Relaxed structures: Al0.375Ga0.625As0.8125P0.1875/Hg0.125Zn0.125Mg0.75S0.6875Se0.3125 on GaAs(110)

Each layer is strained to the substrate's lattice, and an alloy is one quasirandom cell.

Bulk Al0.375Ga0.625As0.8125P0.1875, strained in its (110) plane (6 Al, 13 As, 10 Ga and 3 P atoms), relaxed in r2SCAN+rVV10:
32
Lattice="7.9917 0 0 0 11.302 0 0 0 7.9162" pbc="T T T"
Al 7.983 5.698 0.942
Al 7.986 0.004 0.99
As 6.005 4.25 0.983
As 1.989 4.252 0.982
Al 4.006 5.651 0.987
As 1.99 9.878 0.983
As 6.001 9.882 0.983
Ga 4.001 11.294 0.984
As 4.014 1.413 2.985
As 7.973 1.416 2.983
Ga 1.994 2.816 2.98
Al 6 2.872 3.016
As 4.012 7.066 2.981
As 7.978 7.062 2.982
Ga 1.998 8.462 2.979
Ga 5.996 8.509 3.013
Ga 7.95 11.262 4.948
As 1.989 4.258 4.954
P 6.002 4.259 4.955
Ga 4.035 5.618 4.95
Al 7.947 5.657 4.993
As 1.991 9.883 4.955
P 6.001 9.881 4.954
Ga 4.037 11.25 4.955
As 4.014 1.413 6.912
As 7.973 1.415 6.913
Ga 2 2.806 6.915
Al 5.993 2.862 6.881
As 4.01 7.068 6.915
P 7.977 7.071 6.911
Ga 1.958 8.43 6.915
Ga 6.032 8.477 6.882

Bulk Hg0.125Zn0.125Mg0.75S0.6875Se0.3125, strained in its (110) plane (2 Hg, 12 Mg, 11 S, 5 Se and 2 Zn atoms), relaxed in r2SCAN+rVV10:
32
Lattice="7.9917 0 0 0 11.302 0 0 0 8.2198" pbc="T T T"
S 5.993 9.91 0.895
Mg 0 0.025 1.024
Se 2.03 4.21 1.047
Mg 4.029 5.776 1.021
Se 5.989 4.147 1.098
Mg 7.99 5.683 1.091
S 1.993 9.909 1.055
Mg 3.995 11.272 1.084
S 0.071 7.113 3.027
S 4.041 1.358 3.083
S 7.939 1.358 3.098
Mg 1.998 2.746 3.139
Zn 5.986 2.678 3.065
S 3.906 7.059 3.089
Mg 1.997 8.556 3.081
Hg 5.977 8.558 3.074
Se 5.9 4.102 5.054
S 2.082 4.167 5.117
Hg 0.009 5.672 5.126
Mg 3.941 5.735 5.137
S 2 9.891 5.113
Mg 3.999 11.269 5.08
Mg 7.989 11.277 5.141
S 5.988 9.886 5.258
Mg 1.939 2.847 7.136
S 0.031 1.341 7.175
Se 3.963 1.341 7.188
Mg 6.052 2.741 7.193
S 4.056 7.135 7.179
Mg 2.1 8.611 7.196
Zn 5.924 8.556 7.186
Se 7.959 7.204 7.268

A superlattice of the two layers (12 Al, 26 As, 20 Ga, 4 Hg, 24 Mg, 6 P, 22 S, 10 Se and 4 Zn atoms), relaxed in r2SCAN:
128
Lattice="7.9917 0 0 0 11.302 0 0 0 32.272" pbc="T T T"
Al 0.012 0.076 0.972
As 2.007 4.391 0.953
As 5.996 4.369 0.986
Al 4.015 5.771 0.956
As 1.995 9.98 0.984
As 6.002 9.974 0.974
Ga 3.993 0.028 1.117
Al 7.987 5.738 1.07
As 7.97 1.568 2.92
As 4.015 7.216 2.937
As 4.023 1.577 2.998
Ga 1.999 2.977 2.957
Al 6.003 3.04 3.022
As 7.979 7.212 3.013
Ga 1.997 8.608 2.993
Ga 6 8.653 3.028
Ga 7.953 0.112 4.909
Ga 4.038 5.758 4.919
Ga 4.041 0.092 4.96
As 1.989 4.395 4.952
P 6.006 4.4 4.975
Al 7.95 5.797 5.01
As 1.993 10.028 4.966
P 6.006 10.03 4.959
As 4.016 1.557 6.915
As 7.974 1.556 6.893
Ga 2.002 2.948 6.915
Al 5.995 3.005 6.898
As 4.01 7.21 6.895
P 7.978 7.216 6.919
Ga 1.956 8.575 6.928
Ga 6.035 8.622 6.887
Ga 4.002 0.135 8.9
Al 7.989 0.15 8.897
As 1.989 4.398 8.898
As 6.006 4.395 8.916
Al 4.007 5.796 8.895
Al 7.983 5.84 8.859
As 1.992 10.019 8.918
As 6.003 10.025 8.906
As 4.014 1.563 10.893
As 7.974 1.562 10.892
Ga 1.994 2.969 10.904
As 4.011 7.196 10.902
As 7.98 7.198 10.893
Ga 1.999 8.598 10.919
Ga 5.995 8.639 10.932
Al 6.001 3.02 10.954
Ga 4.043 0.104 12.862
Ga 7.946 0.109 12.864
As 1.988 4.413 12.89
P 6.004 4.404 12.91
Ga 4.041 5.774 12.9
Al 7.943 5.811 12.912
As 1.995 10.035 12.892
P 5.998 10.032 12.86
Ga 1.997 2.81 14.72
Ga 6.025 8.554 14.715
As 4.024 1.493 14.846
Al 5.993 2.906 14.757
P 7.965 7.205 14.821
Ga 1.962 8.49 14.779
As 7.962 1.488 14.861
As 4.02 7.17 14.9
S 6.002 9.827 16.741
Mg 7.985 5.673 16.813
S 1.986 9.762 16.836
Mg 3.979 11.195 16.844
Se 1.98 4.084 16.874
Se 6 4.057 16.923
Mg 0.011 11.222 16.901
Mg 3.99 5.63 16.967
S 0.076 6.974 18.842
S 4.029 1.208 18.907
Zn 5.985 2.511 18.875
Mg 1.999 8.417 18.891
Hg 5.977 8.412 18.893
S 7.946 1.221 18.986
Mg 1.996 2.607 18.964
S 3.9 6.928 19.012
S 2.09 4.022 20.948
Se 5.905 3.958 20.861
Hg 0.017 5.53 20.944
S 1.986 9.758 20.928
Mg 3.998 11.117 20.902
Mg 3.952 5.585 21.028
Mg 7.974 11.146 21.012
S 5.985 9.743 21.089
S 0.02 1.207 23.033
Se 3.968 1.199 23.011
Mg 6.049 2.614 23.014
Mg 1.937 2.69 22.961
S 4.038 6.999 23.045
Zn 5.913 8.413 23.019
Mg 2.078 8.471 23.008
Se 7.947 7.057 23.096
S 5.985 9.772 24.943
Se 5.98 4.012 25.136
Se 2.009 4.074 25.079
Mg 4.012 5.625 25.09
S 1.994 9.766 25.083
Mg 3.99 11.134 25.128
Mg 7.989 11.167 25.075
Mg 7.973 5.555 25.154
S 4.042 1.21 27.133
S 7.947 1.207 27.146
Zn 5.992 2.524 27.091
S 0.074 6.98 27.09
Mg 2.009 8.408 27.099
Hg 5.976 8.432 27.122
Mg 2.004 2.599 27.154
S 3.912 6.912 27.155
Se 5.918 3.939 29.08
S 2.098 4.007 29.133
S 2.001 9.774 29.11
Mg 4.012 11.134 29.143
Hg 0.023 5.504 29.173
Mg 3.966 5.559 29.178
Mg 7.979 11.148 29.201
S 5.99 9.748 29.312
S 0.027 1.258 31.244
Se 3.981 1.274 31.246
Mg 1.95 2.798 31.227
S 4.065 6.985 31.224
Mg 2.109 8.487 31.178
Mg 6.056 2.722 31.305
Se 7.953 7.091 31.306
Zn 5.912 8.506 31.322
